Relaxed structures from a DFT study of these cases:
- bulk tetragonal (P4mm) BaTiO3; stress-free
- bulk rutile RuO2; stress-free
- a shorted capacitor of tetragonal (P4mm) BaTiO3 (001) between O-ended RuO2(110) electrodes; 11 cation planes thick, ending in TiO2, rutile RuO2 strained to fit the film, abrupt single-domain model

They can include metastable forms, forms that only their symmetry keeps from distorting, and reference structures, such as a clean host or a free molecule. Many lattices were held, and may come from another functional. Learned potentials proposed many of the starting structures, and made any amorphous part.

A periodic stack of film and electrode (25 Ba, 133 O, 24 Ru and 30 Ti atoms), relaxed in r2SCAN+rVV10 with its third lattice vector free, with forces of up to 0.26 eV/Å left:
212
Lattice="3.9652 7.9304 0 -7.9304 3.9652 0 2.9636 -2.9652 32.6544" pbc="T T T"
O -2.021 5.889 0.028
O -5.895 5.998 0.004
O -3.937 1.969 1.904
O -0.029 1.958 1.912
O -5.935 3.966 1.92
O 1.977 4.013 1.942
Ti -2.023 5.95 1.856
O 0.035 5.97 1.929
O -1.987 7.915 1.939
O 1.987 7.937 1.876
O -3.974 9.92 1.902
O -1.965 3.936 1.962
Ti -5.95 5.893 1.961
O -3.941 5.94 1.992
Ti -2.002 9.891 1.993
Ti -1.974 1.983 2.118
Ti 1.949 5.91 2.115
O -1.986 1.971 3.92
O -5.951 5.937 3.912
O 1.979 5.937 3.921
O -1.986 9.902 3.865
Ba -0.003 -0.011 4.014
Ba -3.969 3.954 3.995
Ba -0.003 3.954 4.004
O -1.986 5.937 4.04
Ba -3.969 7.919 3.994
Ba -0.003 7.919 3.998
Ti -1.987 5.936 5.901
O -3.97 1.971 5.965
O -0.005 1.971 5.971
O -5.952 3.954 5.963
O -1.987 3.954 5.999
O 1.978 3.954 5.97
O -3.97 5.936 5.996
O -0.005 5.936 5.998
O -1.987 7.919 5.991
O 1.978 7.919 5.972
O -3.97 9.901 5.966
Ti -1.987 1.971 6.118
Ti -5.952 5.936 6.059
Ti 1.978 5.936 6.115
Ti -1.987 9.901 6.091
O 1.977 1.971 7.94
O 1.977 5.936 7.95
O -1.988 9.901 7.937
O -1.988 1.971 7.952
Ba -3.971 3.953 8.034
Ba -0.006 3.953 8.039
Ba -3.971 7.918 8.033
Ba -0.006 7.918 8.043
Ba -0.006 -0.012 8.056
O -1.988 5.936 8.084
Ti -1.99 5.935 9.943
O -3.972 1.97 10.012
O -0.007 1.97 10.013
O -5.955 3.953 10.01
O -1.99 3.953 10.045
O 1.975 3.953 10.008
O -3.972 5.935 10.041
O -0.007 5.935 10.042
O 3.958 5.935 10.012
O -1.99 7.918 10.043
O 1.975 7.918 10.013
Ti 1.975 1.97 10.125
Ti 1.975 5.935 10.146
Ti -1.99 9.901 10.145
Ti -1.99 1.97 10.151
O -1.991 1.97 11.994
O 1.974 1.97 11.977
O 1.974 5.935 11.983
O -1.991 9.9 11.99
Ba -0.008 -0.013 12.096
Ba -3.974 3.952 12.078
Ba -0.008 3.952 12.082
O -1.991 5.935 12.147
Ba -3.974 7.918 12.078
Ba -0.008 7.918 12.083
O -5.956 3.932 14.035
Ti -2.004 5.953 14.012
O 1.988 7.918 14.042
O -3.965 1.963 14.069
O -0.013 1.973 14.07
O -2 3.933 14.13
O 1.981 3.946 14.061
O -3.953 5.933 14.089
O -0.003 5.927 14.093
O 3.978 5.919 14.075
O -1.969 7.915 14.128
Ti -2.015 1.971 14.208
Ti 1.934 1.981 14.182
Ti 1.985 5.957 14.2
Ti -1.998 9.933 14.205
O 1.973 1.906 15.986
O 1.981 5.998 16.008
O -2.022 1.887 16.056
Ba 3.931 3.92 16.076
Ba -4.009 4.031 16.097
Ba 0.01 3.988 16.08
Ba 0.018 7.853 16.098
O -1.956 9.986 16.055
Ba -0.009 0.002 16.223
O -1.99 5.939 16.241
O -3.974 1.974 17.886
O -1.985 3.997 17.921
O -2.007 7.886 17.926
O -0.264 1.963 18
O 1.971 3.951 17.974
O 4.207 5.965 17.986
Ti -2.147 2.29 18.231
Ti -1.994 5.941 18.226
Ti -1.841 9.594 18.221
Ti 2.626 5.59 18.748
Ti 1.307 2.35 18.786
O 1.739 0.599 19.121
O 2.194 7.33 19.116
O -3.517 5.779 19.168
O -0.476 6.11 19.173
O -1.549 9.531 20.045
O -2.445 2.391 20.052
O 0.507 3.368 20.109
O 3.407 4.599 20.099
Ru 1.491 0.499 21.13
Ru -3.478 5.488 21.143
Ru -0.527 6.434 21.146
Ru 2.431 7.454 21.135
O 0.357 -1.109 21.159
O -0.397 1.135 21.158
O 2.586 2.172 21.204
O -4.547 3.83 21.184
O -1.636 4.784 21.224
O 1.338 5.789 21.227
O -2.37 7.137 21.204
O 0.545 8.092 21.174
Ru -3.982 1.998 21.289
Ru -1.006 2.96 21.327
Ru 4.934 4.998 21.312
Ru 1.962 3.981 21.351
O -2.504 2.463 22.492
O 0.469 3.466 22.521
O 3.459 4.501 22.508
O -1.5 9.457 22.478
O 1.463 0.51 23.1
O -3.485 5.47 23.104
O -0.522 6.478 23.107
O 2.454 7.467 23.105
Ru -0.02 0.024 24.347
Ru 2.95 1.018 24.346
Ru -2.006 5.975 24.347
Ru 0.971 6.962 24.349
O -3.601 0.857 24.397
O -0.628 1.845 24.404
Ru -2.503 2.504 24.417
O 2.347 2.838 24.4
O -4.373 3.16 24.388
Ru 0.472 3.488 24.437
O -1.401 4.148 24.396
Ru 3.449 4.489 24.414
O 1.575 5.138 24.403
O 4.553 6.135 24.387
O -2.609 7.797 24.386
Ru -1.503 9.442 24.399
O 1.464 0.525 25.599
O -3.492 5.471 25.595
O -0.509 6.46 25.595
O 2.447 7.465 25.599
O -2.519 2.518 26.329
O 0.489 3.477 26.342
O 3.451 4.466 26.31
O -1.505 9.454 26.305
O 0.338 -1.141 27.493
O -0.454 1.167 27.526
Ru -4.022 2.02 27.539
Ru -1.02 2.993 27.523
Ru 2.005 3.975 27.538
O -1.576 4.822 27.519
Ru 4.936 4.978 27.518
O 1.333 5.789 27.542
Ru -0.511 6.482 27.549
O -2.363 7.131 27.493
O 0.603 8.13 27.547
O 3.318 -0.102 27.562
Ru 1.441 0.522 27.559
Ru 4.462 1.503 27.556
O 2.584 2.128 27.566
Ru 2.448 7.436 27.552
O 2.362 -2.272 28.684
O -2.55 2.602 28.739
O 0.518 3.399 28.723
O 3.551 4.29 28.695
O 1.209 0.452 29.486
O 4.702 1.567 29.483
O -0.549 6.751 29.537
O 2.494 7.14 29.535
Ti 1.471 -1.148 30.382
Ti 4.439 3.154 30.386
Ti 0.973 6.939 30.485
Ti -2.867 2.668 30.617
Ti 0.851 3.285 30.555
O 3.247 -0.858 30.712
O 2.664 2.85 30.727
O 4.943 4.968 30.667
O -3.052 0.937 30.811
O -0.987 2.958 30.843
O 1.028 5.011 30.816
O 0.951 -0.801 32.128
O 4.968 2.805 32.132
O 0.98 6.937 32.51
Ba -0.97 0.934 32.622
Ba 2.975 0.981 32.616
Ba 6.878 4.908 32.63
Ba -1.064 5.006 32.614
Ba 3.007 5.015 32.628
